Relaxed structures from a DFT study of these cases:
- a 2-atom Ni cluster on Si(111), with one CH3 on each top Si atom
- a single Ni adatom on Si(111), with one CH3 on each top Si atom
- a 3-atom Ni cluster on Si(111), with one CH3 on each top Si atom
- a 4-atom Ni cluster on Si(111), with one CH3 on each top Si atom
- a 5-atom Ni cluster on Si(111), with one CH3 on each top Si atom
- a 6-atom Ni cluster on Si(111), with one CH3 on each top Si atom

They can include metastable forms and reference structures, such as a clean host or a free molecule. Learned potentials proposed many of the starting structures, and made any amorphous part.

A slab (C9H36Ni5Si54), relaxed in r2SCAN+rVV10 with the first 27 atoms held:
104
Lattice="11.531 0 0 -5.7655 9.9861 0 0 0 29.4" pbc="T T F"
H 1.919 1.111 2
H 5.762 1.111 2
H 9.606 1.111 2
H -0.003 4.44 2
H 3.841 4.44 2
H 7.684 4.44 2
H -1.925 7.769 2
H 1.919 7.769 2
H 5.762 7.769 2
Si 1.919 1.111 3.496
Si 5.762 1.111 3.496
Si 9.606 1.111 3.496
Si -0.003 4.44 3.496
Si 3.841 4.44 3.496
Si 7.684 4.44 3.496
Si -1.925 7.769 3.496
Si 1.919 7.769 3.496
Si 5.762 7.769 3.496
Si 3.841 0.002 4.28
Si 7.684 0.002 4.28
Si 11.528 0.002 4.28
Si 1.919 3.33 4.28
Si 5.762 3.33 4.28
Si 9.606 3.33 4.28
Si -0.003 6.659 4.28
Si 3.841 6.659 4.28
Si 7.684 6.659 4.28
Si 0.009 0.005 6.623
Si 1.934 3.306 6.635
Si 9.613 3.31 6.617
Si 5.755 3.381 6.639
Si -0.003 6.504 6.595
Si -3.849 6.676 6.623
Si 3.836 6.674 6.627
Si 1.896 9.965 6.648
Si -1.878 9.952 6.654
Si 0.032 8.677 7.331
Si 0.004 2.214 7.42
Si 7.667 2.246 7.388
Si -1.966 5.518 7.414
Si 1.951 5.523 7.435
Si 5.761 5.601 7.443
Si -3.84 8.889 7.42
Si 3.851 8.89 7.412
Si 3.863 2.241 7.461
Ni 5.67 0.772 8.169
Si 7.731 2.365 9.726
Si -0.088 8.796 9.679
Ni 7.665 0.075 9.757
Si -0.037 2.257 9.766
Si 3.683 2.387 9.827
Si -1.964 5.605 9.758
Si 1.863 5.655 9.786
Si 5.74 5.666 9.809
Si -3.927 8.902 9.77
Si 3.891 8.906 9.763
Ni 3.8 0.107 9.907
Ni 5.708 3.377 10.195
Si 5.726 1.177 10.562
Si 9.592 1.161 10.602
Si -0.041 4.488 10.551
Si -2.013 7.79 10.611
Si 1.938 7.866 10.644
Si 1.842 1.169 10.668
Si 7.692 4.545 10.667
Si 3.765 4.61 10.696
Si 5.745 7.832 10.67
Ni 0.624 9.556 11.815
C 9.61 1.168 12.501
C -0.038 4.463 12.456
C -2.034 7.701 12.508
C 1.835 1.15 12.568
C 7.715 4.483 12.569
C 3.749 4.562 12.599
C 1.903 7.744 12.568
C 5.715 7.83 12.562
H -0.687 3.671 12.834
H 0.967 4.283 12.84
H 9.058 0.308 12.885
H 2.865 1.107 12.931
H 10.628 1.141 12.892
H 9.118 2.063 12.884
H 7.212 3.573 12.905
H 3.194 3.687 12.943
H -0.394 5.41 12.864
H 1.514 6.765 12.852
H -2.659 6.877 12.856
H 5.077 7.024 12.929
H -1.027 7.551 12.903
H -2.412 8.635 12.927
H 5.331 8.776 12.946
H 1.308 0.275 12.953
H 1.357 2.04 12.978
H 4.769 4.468 12.977
H 8.73 4.49 12.97
H 7.174 5.333 12.989
H 3.296 5.451 13.042
H 6.719 7.679 12.963
H 2.907 7.866 12.977
H 1.282 8.472 13.148
H 5.365 1.562 13.276
C 5.875 0.602 13.381
H 6.798 0.781 13.945
H -0.542 9.927 13.966

A slab (C9H36Ni5Si54), relaxed in PBEsol with the first 27 atoms held:
104
Lattice="11.531 0 0 -5.7655 9.9861 0 0 0 29.4" pbc="T T F"
H 1.919 1.111 2
H 5.762 1.111 2
H 9.606 1.111 2
H -0.003 4.44 2
H 3.841 4.44 2
H 7.684 4.44 2
H -1.925 7.769 2
H 1.919 7.769 2
H 5.762 7.769 2
Si 1.919 1.111 3.496
Si 5.762 1.111 3.496
Si 9.606 1.111 3.496
Si -0.003 4.44 3.496
Si 3.841 4.44 3.496
Si 7.684 4.44 3.496
Si -1.925 7.769 3.496
Si 1.919 7.769 3.496
Si 5.762 7.769 3.496
Si 3.841 0.002 4.28
Si 7.684 0.002 4.28
Si 11.528 0.002 4.28
Si 1.919 3.33 4.28
Si 5.762 3.33 4.28
Si 9.606 3.33 4.28
Si -0.003 6.659 4.28
Si 3.841 6.659 4.28
Si 7.684 6.659 4.28
Si -0.004 0.008 6.641
Si 7.688 0.031 6.626
Si 1.901 3.333 6.633
Si 5.709 3.307 6.638
Si 9.597 3.344 6.626
Si -3.841 6.655 6.628
Si 3.866 6.657 6.628
Si 0.216 6.787 6.58
Si -1.937 9.98 6.631
Si -1.735 5.663 6.999
Si -0.025 2.24 7.432
Si -3.847 8.862 7.432
Si 3.834 8.881 7.395
Si 3.789 2.197 7.459
Si 7.614 2.221 7.481
Si 1.977 5.527 7.482
Si 5.728 5.501 7.484
Si -0.001 8.943 7.472
Ni 7.928 4.585 7.916
Si -1.967 5.528 9.272
Si 3.773 8.848 9.73
Si 7.46 2.036 9.817
Si -0.061 2.22 9.781
Si 3.717 2.152 9.822
Ni 9.389 3.305 9.766
Si 1.759 5.492 9.842
Si 5.485 5.467 9.822
Ni 7.557 6.493 9.771
Si -3.882 8.84 9.78
Si -0.142 8.773 9.827
Ni -0.264 6.513 10.347
Si 1.782 1.044 10.597
Si 9.513 1.051 10.574
Si 7.403 4.283 10.603
Si 5.658 7.734 10.575
Si 1.869 7.755 10.589
Si 5.57 0.969 10.675
Si 3.629 4.349 10.68
Si -0.199 4.304 10.892
Si -2.152 7.662 10.882
Ni -2.281 5.33 11.371
C 9.467 1.035 12.478
C 1.717 1.066 12.491
C 7.795 4.474 12.544
C 1.889 7.795 12.498
C 5.636 7.774 12.478
C 5.63 1.119 12.569
C 3.914 4.337 12.557
C 0.293 4.146 12.738
H 4.973 4.082 12.728
C -2.129 8.136 12.738
H 0.696 0.848 12.839
H 8.433 0.888 12.829
H 6.11 2.073 12.841
H 10.09 0.234 12.906
H 2.399 0.324 12.927
H 9.815 2.003 12.87
H 1.987 2.061 12.874
H 1.383 4.053 12.851
H 2.48 6.96 12.904
H 6.32 7.013 12.882
H 4.624 7.572 12.863
H 0.862 7.69 12.885
H 2.311 8.738 12.878
H 5.959 8.755 12.86
H -1.691 9.132 12.902
H 6.204 0.296 13.02
H 4.618 1.122 13.005
H 7.883 3.465 12.977
H -2.804 5.033 12.976
H 6.952 5.008 13.013
H 3.726 5.325 13.003
H 3.308 3.59 13.09
H -3.153 8.116 13.141
H -0.19 3.275 13.207
H -0.029 5.052 13.275
H -1.529 7.403 13.301

A slab (C9H36Ni5Si54), relaxed in rev-vdW-DF2 with the first 27 atoms held:
104
Lattice="11.531 0 0 -5.7655 9.9861 0 0 0 29.4" pbc="T T F"
H 1.919 1.111 2
H 5.762 1.111 2
H 9.606 1.111 2
H -0.003 4.44 2
H 3.841 4.44 2
H 7.684 4.44 2
H -1.925 7.769 2
H 1.919 7.769 2
H 5.762 7.769 2
Si 1.919 1.111 3.496
Si 5.762 1.111 3.496
Si 9.606 1.111 3.496
Si -0.003 4.44 3.496
Si 3.841 4.44 3.496
Si 7.684 4.44 3.496
Si -1.925 7.769 3.496
Si 1.919 7.769 3.496
Si 5.762 7.769 3.496
Si 3.841 0.002 4.28
Si 7.684 0.002 4.28
Si 11.528 0.002 4.28
Si 1.919 3.33 4.28
Si 5.762 3.33 4.28
Si 9.606 3.33 4.28
Si -0.003 6.659 4.28
Si 3.841 6.659 4.28
Si 7.684 6.659 4.28
Si 7.694 0.022 6.64
Si -1.927 3.337 6.635
Si 1.906 3.327 6.646
Si 5.708 3.296 6.648
Si -3.838 6.652 6.635
Si 3.869 6.653 6.64
Si 0.21 6.774 6.591
Si -1.932 9.972 6.644
Si 0.004 0.005 6.655
Si -1.735 5.657 7.049
Si 3.843 8.876 7.423
Si -0.017 2.236 7.461
Si 3.792 2.188 7.483
Si 7.616 2.211 7.502
Si 1.98 5.522 7.503
Si 5.729 5.492 7.499
Si -3.84 8.857 7.461
Si 0.005 8.931 7.494
Ni 7.935 4.575 7.968
Si -1.943 5.522 9.329
Si -0.033 2.209 9.824
Ni 9.414 3.304 9.827
Si -3.864 8.835 9.824
Si 3.799 8.845 9.769
Si 7.484 2.031 9.855
Si 3.74 2.146 9.857
Si 1.803 5.491 9.878
Si 5.519 5.462 9.854
Ni 7.594 6.478 9.869
Si -0.11 8.777 9.863
Ni -0.239 6.507 10.398
Si 1.809 1.036 10.642
Si 9.536 1.041 10.625
Si 5.674 7.728 10.628
Si 1.902 7.754 10.633
Si 5.596 0.969 10.718
Si 3.672 4.344 10.72
Si 7.416 4.263 10.697
Si -0.133 4.292 10.947
Si -2.12 7.678 10.937
Ni -2.24 5.31 11.445
C 9.486 1.029 12.539
C 1.74 1.054 12.546
C 5.65 7.751 12.541
C 5.646 1.114 12.623
C 3.967 4.325 12.607
C 7.817 4.431 12.648
C 1.899 7.774 12.554
H 5.03 4.096 12.775
C 0.35 4.165 12.809
C -2.086 8.102 12.817
H 0.712 0.875 12.892
H 8.455 0.885 12.89
H 2.052 2.029 12.937
H 9.838 1.994 12.93
H 6.141 2.055 12.904
H 1.435 4.073 12.938
H 6.34 6.991 12.934
H 4.644 7.535 12.927
H 0.868 7.701 12.929
H 5.966 8.726 12.936
H 10.104 0.229 12.97
H 2.387 0.284 12.98
H 2.454 6.914 12.956
H 2.348 8.693 12.955
H -1.676 9.101 13.012
H 6.203 0.281 13.074
H 4.635 1.133 13.053
H 7.899 3.419 13.069
H 3.383 3.561 13.135
H -2.774 4.969 13.068
H 6.988 4.969 13.132
H 3.757 5.303 13.062
H -3.102 8.04 13.233
H -0.137 3.306 13.293
H 0.026 5.08 13.327
H -1.459 7.369 13.348

A slab (C9H36Ni5Si54), relaxed in PBEsol with the first 27 atoms held:
104
Lattice="11.531 0 0 -5.7655 9.9861 0 0 0 29.4" pbc="T T F"
H 1.919 1.111 2
H 5.762 1.111 2
H 9.606 1.111 2
H -0.003 4.44 2
H 3.841 4.44 2
H 7.684 4.44 2
H -1.925 7.769 2
H 1.919 7.769 2
H 5.762 7.769 2
Si 1.919 1.111 3.496
Si 5.762 1.111 3.496
Si 9.606 1.111 3.496
Si -0.003 4.44 3.496
Si 3.841 4.44 3.496
Si 7.684 4.44 3.496
Si -1.925 7.769 3.496
Si 1.919 7.769 3.496
Si 5.762 7.769 3.496
Si 3.841 0.002 4.28
Si 7.684 0.002 4.28
Si 11.528 0.002 4.28
Si 1.919 3.33 4.28
Si 5.762 3.33 4.28
Si 9.606 3.33 4.28
Si -0.003 6.659 4.28
Si 3.841 6.659 4.28
Si 7.684 6.659 4.28
Si -0.005 0.008 6.614
Si 3.858 0.006 6.626
Si 7.672 0.005 6.631
Si 1.935 3.323 6.632
Si 5.771 3.318 6.626
Si 9.604 3.312 6.635
Si 0.017 6.67 6.635
Si 3.84 6.659 6.615
Si 7.672 6.673 6.633
Si -1.923 5.552 7.339
Si 0.01 2.215 7.405
Si 3.854 2.217 7.428
Si 7.681 2.216 7.444
Si 1.937 5.543 7.409
Si 5.752 5.537 7.393
Si -3.84 8.905 7.392
Si -0.005 8.88 7.45
Si 3.837 8.881 7.371
Si 0.031 2.112 9.749
Si -1.859 5.503 9.674
Si 5.71 5.516 9.737
Si -3.838 8.934 9.734
Si 3.848 8.87 9.702
Si 3.859 2.218 9.784
Si 7.66 2.21 9.806
Si 2.015 5.58 9.755
Ni -3.812 6.635 9.78
Si -0.027 8.902 9.815
Ni -1.905 3.32 10.245
Ni 0.002 6.656 10.269
Si 5.75 7.776 10.53
Si 9.601 1.03 10.626
Si 1.948 1.11 10.596
Si 5.767 1.105 10.631
Si 3.852 4.427 10.602
Si 1.972 7.829 10.625
Si 0.279 4.274 10.669
Si 7.655 4.463 10.702
Si -1.981 7.749 10.728
Ni -1.301 5.195 11.839
Ni -3.305 6.279 12.176
C 5.779 7.803 12.437
C 5.794 1.039 12.529
C 9.636 0.972 12.533
C 1.936 1.245 12.486
C 3.892 4.396 12.5
C 2.086 7.785 12.53
C 7.398 4.418 12.638
C -2.237 8.021 12.639
H 1.993 2.312 12.749
C 0.288 4.336 12.656
H 6.464 7.018 12.845
H 6.151 8.768 12.815
H -2.852 8.917 12.801
H 10.215 0.117 12.914
H 6.541 0.299 12.86
H 4.817 0.728 12.927
H 1.019 0.827 12.929
H 2.809 0.759 12.945
H 8.612 0.906 12.933
H 10.082 1.903 12.919
H 4.516 3.56 12.851
H 2.884 4.239 12.908
H 6.326 4.359 12.871
H 4.291 5.336 12.912
H 2.717 6.941 12.851
H 4.786 7.614 12.874
H 2.509 8.713 12.945
H 6.056 2.014 12.969
H 7.914 3.508 12.979
H 1.158 4.92 12.992
H 1.083 7.627 12.957
H 0.336 3.313 13.056
H -1.235 8.169 13.07
H -0.591 4.812 13.294
H 7.825 5.196 13.402
H -2.658 7.227 13.394

A slab (C9H36Ni5Si54), relaxed in rev-vdW-DF2 with the first 27 atoms held:
104
Lattice="11.531 0 0 -5.7655 9.9861 0 0 0 29.4" pbc="T T F"
H 1.919 1.111 2
H 5.762 1.111 2
H 9.606 1.111 2
H -0.003 4.44 2
H 3.841 4.44 2
H 7.684 4.44 2
H -1.925 7.769 2
H 1.919 7.769 2
H 5.762 7.769 2
Si 1.919 1.111 3.496
Si 5.762 1.111 3.496
Si 9.606 1.111 3.496
Si -0.003 4.44 3.496
Si 3.841 4.44 3.496
Si 7.684 4.44 3.496
Si -1.925 7.769 3.496
Si 1.919 7.769 3.496
Si 5.762 7.769 3.496
Si 3.841 0.002 4.28
Si 7.684 0.002 4.28
Si 11.528 0.002 4.28
Si 1.919 3.33 4.28
Si 5.762 3.33 4.28
Si 9.606 3.33 4.28
Si -0.003 6.659 4.28
Si 3.841 6.659 4.28
Si 7.684 6.659 4.28
Si 3.852 0.006 6.637
Si 7.669 0.006 6.64
Si 11.525 0.007 6.626
Si 1.931 3.324 6.644
Si 5.766 3.32 6.637
Si 9.602 3.313 6.646
Si 0.013 6.668 6.646
Si 3.838 6.658 6.627
Si 7.673 6.671 6.642
Si 0.008 2.215 7.429
Si 1.934 5.543 7.434
Si 5.751 5.538 7.417
Si -1.924 5.551 7.367
Si -3.844 8.903 7.419
Si 3.833 8.882 7.395
Si 3.851 2.217 7.45
Si 7.676 2.216 7.463
Si -0.009 8.88 7.466
Si -1.873 5.512 9.714
Si 3.841 8.875 9.737
Si 0.031 2.119 9.783
Si 3.854 2.218 9.816
Si 7.652 2.201 9.834
Si 5.699 5.518 9.773
Si 2.013 5.578 9.791
Si -3.852 8.939 9.775
Si -0.025 8.908 9.839
Ni -3.819 6.635 9.891
Ni -1.917 3.329 10.284
Ni -0.016 6.657 10.321
Si 1.942 1.113 10.636
Si 3.849 4.426 10.642
Si 5.728 7.782 10.585
Si 9.598 1.031 10.667
Si 5.761 1.103 10.668
Si 0.289 4.269 10.728
Si 1.97 7.829 10.666
Si 7.629 4.448 10.753
Si -1.986 7.779 10.775
Ni -1.301 5.179 11.906
Ni -3.302 6.252 12.289
C 1.941 1.255 12.536
C 5.738 7.818 12.503
C 5.782 1.022 12.576
C 9.624 0.994 12.586
C 3.897 4.4 12.55
C 2.061 7.772 12.584
C 0.301 4.311 12.734
C 7.387 4.358 12.703
C -2.211 8.032 12.703
H 2.042 2.314 12.801
H 6.512 0.27 12.907
H 4.482 3.539 12.903
H 6.321 4.283 12.939
H 2.68 6.924 12.911
H 6.376 7.005 12.915
H 4.735 7.684 12.932
H 6.152 8.764 12.879
H -2.849 8.903 12.892
H 10.216 0.159 12.984
H 2.791 0.736 12.993
H 4.8 0.725 12.966
H 1.012 0.873 12.982
H 8.602 0.912 12.982
H 10.048 1.936 12.964
H 6.055 1.985 13.027
H 7.911 3.447 13.023
H 2.891 4.294 12.967
H 4.341 5.32 12.955
H 1.052 7.619 12.997
H 2.481 8.691 13.014
H 0.355 3.285 13.118
H 1.163 4.896 13.079
H -1.207 8.211 13.114
H -0.581 4.763 13.37
H 7.796 5.124 13.481
H -2.587 7.227 13.461

A slab (C9H36Ni6Si54), relaxed in r2SCAN+rVV10 with the first 27 atoms held:
105
Lattice="11.531 0 0 -5.7655 9.9861 0 0 0 29.4" pbc="T T F"
H 1.919 1.111 2
H 5.762 1.111 2
H 9.606 1.111 2
H -0.003 4.44 2
H 3.841 4.44 2
H 7.684 4.44 2
H -1.925 7.769 2
H 1.919 7.769 2
H 5.762 7.769 2
Si 1.919 1.111 3.496
Si 5.762 1.111 3.496
Si 9.606 1.111 3.496
Si -0.003 4.44 3.496
Si 3.841 4.44 3.496
Si 7.684 4.44 3.496
Si -1.925 7.769 3.496
Si 1.919 7.769 3.496
Si 5.762 7.769 3.496
Si 3.841 0.002 4.28
Si 7.684 0.002 4.28
Si 11.528 0.002 4.28
Si 1.919 3.33 4.28
Si 5.762 3.33 4.28
Si 9.606 3.33 4.28
Si -0.003 6.659 4.28
Si 3.841 6.659 4.28
Si 7.684 6.659 4.28
Si 0.007 0.009 6.639
Si 7.708 0.033 6.633
Si 1.908 3.33 6.645
Si 5.703 3.291 6.637
Si -1.921 3.351 6.625
Si -3.838 6.649 6.626
Si 3.867 6.645 6.641
Si 0.204 6.77 6.581
Si -1.935 9.974 6.631
Si -1.742 5.665 7.044
Si -0.017 2.235 7.441
Si -3.846 8.858 7.436
Si 0.011 8.941 7.447
Si 3.848 8.874 7.392
Si 3.794 2.183 7.482
Si 7.633 2.245 7.457
Si 1.97 5.526 7.504
Si 5.747 5.48 7.476
Ni 7.999 4.621 8.004
Si -1.869 5.606 9.336
Si 3.763 8.857 9.723
Si 7.545 2.127 9.805
Si -0.033 2.221 9.796
Si 5.561 5.474 9.824
Ni 7.631 6.525 9.839
Si -0.309 8.768 9.758
Si -3.919 8.86 9.788
Si 3.763 2.156 9.859
Ni 9.489 3.404 9.886
Si 1.773 5.457 9.883
Ni -0.185 6.61 10.471
Si 5.677 1.008 10.637
Si 1.816 1.055 10.628
Si 9.553 1.064 10.572
Si 1.926 7.708 10.613
Si 5.65 7.751 10.569
Si 7.485 4.341 10.674
Si 3.696 4.365 10.691
Si -0.146 4.345 10.951
Si -2.158 7.722 10.954
Ni -2.212 5.424 11.431
Ni 0.663 9.127 11.715
C 1.644 0.999 12.525
C 9.497 1.036 12.475
C 5.638 7.656 12.472
C 5.765 1.137 12.584
C 3.906 4.282 12.58
C 7.818 4.551 12.614
C 2.098 7.779 12.591
H 8.572 0.567 12.819
H 0.819 1.631 12.843
H 6.435 1.964 12.826
C 0.342 4.12 12.792
H 4.966 4.143 12.809
H 4.903 6.924 12.808
H 6.617 7.32 12.818
C -2.148 8.366 12.761
H -2.03 9.445 12.832
H 10.336 0.492 12.907
H 9.522 2.058 12.857
H 1.357 3.753 12.927
H 1.978 6.752 12.935
H 3.069 8.166 12.893
H -4.328 9.968 12.852
H 2.543 1.337 13.043
H 4.771 1.355 12.973
H 3.364 3.438 13.006
H -2.786 5.117 13.02
H 5.414 8.609 12.951
H 7.902 3.567 13.079
H 6.986 5.098 13.061
H 3.563 5.189 13.078
H 6.128 0.282 13.206
H 1.35 8.34 13.226
H -0.348 3.441 13.297
H 0.256 5.095 13.279
H -1.326 7.88 13.294
H -3.073 8.091 13.271

A slab (C9H36Ni6Si54), relaxed in r2SCAN+rVV10 with the first 27 atoms held:
105
Lattice="11.531 0 0 -5.7655 9.9861 0 0 0 29.4" pbc="T T F"
H 1.919 1.111 2
H 5.762 1.111 2
H 9.606 1.111 2
H -0.003 4.44 2
H 3.841 4.44 2
H 7.684 4.44 2
H -1.925 7.769 2
H 1.919 7.769 2
H 5.762 7.769 2
Si 1.919 1.111 3.496
Si 5.762 1.111 3.496
Si 9.606 1.111 3.496
Si -0.003 4.44 3.496
Si 3.841 4.44 3.496
Si 7.684 4.44 3.496
Si -1.925 7.769 3.496
Si 1.919 7.769 3.496
Si 5.762 7.769 3.496
Si 3.841 0.002 4.28
Si 7.684 0.002 4.28
Si 11.528 0.002 4.28
Si 1.919 3.33 4.28
Si 5.762 3.33 4.28
Si 9.606 3.33 4.28
Si -0.003 6.659 4.28
Si 3.841 6.659 4.28
Si 7.684 6.659 4.28
Si 0.013 0.017 6.635
Si 3.838 0.001 6.628
Si 1.914 3.312 6.627
Si 5.747 3.304 6.633
Si 9.618 3.308 6.63
Si 3.87 6.642 6.627
Si -3.848 6.688 6.633
Si 0.061 6.669 6.628
Si 1.944 9.941 6.618
Si -1.886 5.595 7.309
Si 3.824 2.209 7.434
Si 7.651 2.154 7.376
Si 1.96 5.519 7.416
Si 5.785 5.523 7.432
Si -0.002 8.89 7.412
Si 3.874 8.862 7.399
Si 0.005 2.224 7.459
Si -3.843 8.896 7.451
Ni 8.22 4.153 8.38
Si -1.967 5.522 9.715
Si 3.835 8.887 9.734
Si 7.671 2.149 9.762
Si 0.024 2.235 9.829
Si 3.815 2.208 9.79
Si 1.938 5.517 9.765
Si 5.63 5.576 9.786
Si -3.84 8.9 9.815
Si -0.005 8.938 9.76
Ni -0.054 6.644 9.856
Ni 7.671 6.622 10.217
Ni -1.899 3.326 10.293
Si 1.898 1.11 10.638
Si 5.744 1.126 10.591
Si 3.799 4.415 10.611
Si 1.938 7.781 10.556
Si 5.698 7.806 10.641
Si 9.626 1.048 10.66
Si 7.396 4.301 10.717
Si -1.91 7.785 10.735
Si 0.003 4.495 10.811
Ni -2.53 5.181 11.864
Ni -0.62 6.381 12.237
C 1.829 1.125 12.536
C 5.699 1.097 12.491
C 3.972 4.344 12.496
C 1.953 7.758 12.464
C 5.655 7.798 12.549
C 9.548 0.949 12.566
H 4.865 3.762 12.72
C 7.493 4.237 12.743
C 0.415 4.578 12.711
C -1.858 8.043 12.669
H 4.67 0.995 12.838
H 2.537 6.917 12.844
H 6.288 0.272 12.892
H 0.814 0.895 12.866
H 8.509 0.887 12.894
H 6.085 2.025 12.905
H 2.087 2.109 12.929
H 1.484 4.698 12.868
H 4.09 5.335 12.94
H 6.244 6.957 12.921
H 0.934 7.647 12.877
H 4.642 7.716 12.943
H 2.364 8.677 12.886
H 6.104 8.711 12.946
H -1.376 8.986 12.916
H 10.085 0.092 12.972
H 2.504 0.392 12.978
H 9.968 1.863 12.994
H 3.14 3.838 12.98
H -2.896 8.052 13.005
H 7.575 3.197 13.052
H 6.572 4.681 13.119
H 0.074 3.642 13.158
H 8.313 4.771 13.366
H -0.074 5.333 13.44
H -1.403 7.286 13.422

A slab (C9H36Ni6Si54), relaxed in r2SCAN+rVV10 with the first 27 atoms held:
105
Lattice="11.531 0 0 -5.7655 9.9861 0 0 0 29.4" pbc="T T F"
H 1.919 1.111 2
H 5.762 1.111 2
H 9.606 1.111 2
H -0.003 4.44 2
H 3.841 4.44 2
H 7.684 4.44 2
H -1.925 7.769 2
H 1.919 7.769 2
H 5.762 7.769 2
Si 1.919 1.111 3.496
Si 5.762 1.111 3.496
Si 9.606 1.111 3.496
Si -0.003 4.44 3.496
Si 3.841 4.44 3.496
Si 7.684 4.44 3.496
Si -1.925 7.769 3.496
Si 1.919 7.769 3.496
Si 5.762 7.769 3.496
Si 3.841 0.002 4.28
Si 7.684 0.002 4.28
Si 11.528 0.002 4.28
Si 1.919 3.33 4.28
Si 5.762 3.33 4.28
Si 9.606 3.33 4.28
Si -0.003 6.659 4.28
Si 3.841 6.659 4.28
Si 7.684 6.659 4.28
Si 3.825 0.002 6.641
Si 7.67 0.01 6.642
Si 1.898 3.278 6.627
Si 5.766 3.317 6.649
Si 9.606 3.322 6.644
Si -3.806 6.649 6.64
Si 0.021 6.645 6.612
Si 3.904 6.652 6.604
Si 5.745 9.946 6.608
Si 1.977 5.533 7.272
Si -0.035 2.147 7.413
Si 3.826 2.227 7.449
Si 5.809 5.537 7.427
Si -3.864 8.87 7.406
Si -0.021 8.886 7.433
Si 3.811 8.864 7.403
Si 7.683 2.224 7.486
Si -1.878 5.544 7.451
Ni -0.308 6.851 9.053
Ni -2.466 5.705 9.595
Si 2.04 5.662 9.558
Si -3.922 8.921 9.744
Si -0.151 2.203 9.764
Si 3.695 2.33 9.815
Si -0.442 4.707 9.814
Si 5.803 5.573 9.777
Si 3.769 8.889 9.751
Si -0.114 9.058 9.786
Si 7.605 2.285 9.873
Ni 1.503 3.584 10.537
Si -2.01 7.746 10.544
Si 5.693 7.802 10.542
Si 1.755 7.862 10.512
Si 3.815 4.544 10.629
Si 1.828 1.162 10.676
Si 5.624 1.254 10.656
Ni 9.566 3.335 10.661
Si 9.457 1.046 10.753
Si 7.622 4.529 10.919
Ni 0.695 5.881 11.301
Ni -1.776 5.576 11.809
Si -0.292 3.997 12.276
C -1.953 7.466 12.358
C 1.722 7.579 12.427
C 5.731 7.826 12.439
C 2.112 0.819 12.521
C 5.641 1.019 12.541
C 3.797 4.639 12.534
H 2.855 0.021 12.595
C 9.457 0.704 12.626
C 7.1 4.313 12.743
H 5.097 0.108 12.797
H 6.22 3.679 12.826
H 6.61 7.297 12.806
H 2.736 7.451 12.805
H 5.775 8.847 12.811
H 6.667 0.927 12.902
H 2.806 4.935 12.877
H 4.541 5.332 12.923
H 1.162 6.693 12.855
H 4.846 7.356 12.868
H -2.887 7.599 12.906
H 1.255 8.439 12.907
H 3.266 9.712 12.856
H 1.211 0.469 13.023
H 10.476 0.73 13.012
H 2.483 1.7 13.045
H 4.003 3.654 12.955
H -1.107 7.784 12.963
H 5.17 1.848 13.07
H 8.891 1.473 13.153
H -1.261 5.189 13.185
H 6.883 5.267 13.225
H 7.92 3.841 13.288
H 0.522 2.196 13.876
C 0.004 3.146 13.941
H -0.945 3.003 14.462
H 0.62 3.825 14.54

A slab (C9H36Ni6Si54), relaxed in PBEsol with the first 27 atoms held:
105
Lattice="11.531 0 0 -5.7655 9.9861 0 0 0 29.4" pbc="T T F"
H 1.919 1.111 2
H 5.762 1.111 2
H 9.606 1.111 2
H -0.003 4.44 2
H 3.841 4.44 2
H 7.684 4.44 2
H -1.925 7.769 2
H 1.919 7.769 2
H 5.762 7.769 2
Si 1.919 1.111 3.496
Si 5.762 1.111 3.496
Si 9.606 1.111 3.496
Si -0.003 4.44 3.496
Si 3.841 4.44 3.496
Si 7.684 4.44 3.496
Si -1.925 7.769 3.496
Si 1.919 7.769 3.496
Si 5.762 7.769 3.496
Si 3.841 0.002 4.28
Si 7.684 0.002 4.28
Si 11.528 0.002 4.28
Si 1.919 3.33 4.28
Si 5.762 3.33 4.28
Si 9.606 3.33 4.28
Si -0.003 6.659 4.28
Si 3.841 6.659 4.28
Si 7.684 6.659 4.28
Si 0.012 0.012 6.637
Si 7.715 0.039 6.628
Si 1.914 3.331 6.64
Si 5.704 3.293 6.634
Si -1.925 3.356 6.628
Si 7.689 6.646 6.625
Si 3.868 6.651 6.633
Si 0.253 6.79 6.575
Si -1.935 9.973 6.622
Si -1.723 5.683 6.953
Si -0.015 2.241 7.43
Si -3.838 8.854 7.426
Si 0.016 8.949 7.432
Si 3.85 8.876 7.379
Si 3.797 2.179 7.474
Si 7.634 2.253 7.455
Si 1.987 5.524 7.506
Si 5.75 5.481 7.464
Ni 8.008 4.633 7.969
Si -1.829 5.615 9.262
Si -0.348 8.735 9.729
Si 3.775 8.857 9.709
Si 3.777 2.14 9.848
Si 7.541 2.094 9.793
Si -0.018 2.222 9.78
Ni 9.494 3.392 9.803
Si 5.556 5.468 9.803
Ni 7.637 6.513 9.802
Si -3.883 8.84 9.774
Si 1.771 5.45 9.876
Ni -0.175 6.6 10.471
Si 1.831 1.039 10.612
Si 5.678 0.957 10.625
Si 9.566 1.068 10.558
Si 7.48 4.309 10.635
Si 1.931 7.705 10.598
Si 5.67 7.74 10.553
Si 3.7 4.348 10.685
Si -0.157 4.331 10.958
Si -2.155 7.673 11.002
Ni -2.214 5.393 11.367
Ni 0.601 9.056 11.726
C 1.647 1 12.507
C 9.502 1.034 12.458
C 5.635 7.659 12.455
C 5.751 1.042 12.569
C 3.916 4.269 12.572
C 7.841 4.521 12.56
C 2.086 7.785 12.569
H 8.569 0.547 12.789
H 0.827 1.661 12.816
H 6.448 1.851 12.839
C 0.33 4.085 12.793
H 4.981 4.097 12.797
H 4.878 6.933 12.79
H 6.614 7.313 12.82
C -2.2 8.35 12.792
H -4.35 9.966 12.841
H 10.353 0.489 12.893
H 9.515 2.063 12.85
H 1.363 3.732 12.924
H 2.011 6.74 12.903
H 3.043 8.22 12.889
H 5.411 8.63 12.923
H -2.117 9.442 12.852
H 2.559 1.327 13.03
H 4.749 1.286 12.951
H 3.342 3.437 13.009
H 7.932 3.527 13.028
H -2.745 5.093 12.958
H 7.012 5.075 13.027
H 3.6 5.199 13.069
H 6.079 0.159 13.199
H 1.296 8.302 13.219
H -0.354 3.378 13.289
H 0.223 5.06 13.293
H -1.368 7.887 13.345
H -3.137 8.043 13.287
